Relaxed crystal structures

Na2InAlS4 (I-4), relaxed in r2SCAN:
{"group": "I-4", "cell": {"a": 6.369, "c": 9.609}, "sites": [["Na", "2a", 0, 0, 0], ["Na", "2c", 0, 0.5, 0.25], ["In", "2b", 0, 0, 0.5], ["Al", "2d", 0, 0.5, 0.75], ["S", "8g", 0.1981, 0.2662, 0.6327]]}

NaZn2AlS4 (I-42m), relaxed in r2SCAN:
{"group": "I-42m", "cell": {"a": 5.706, "c": 10.329}, "sites": [["Na", "2a", 0, 0, 0], ["Zn", "4d", 0, 0.5, 0.25], ["Al", "2b", 0, 0, 0.5], ["S", "8i", 0.2219, 0.2219, 0.3682]]}
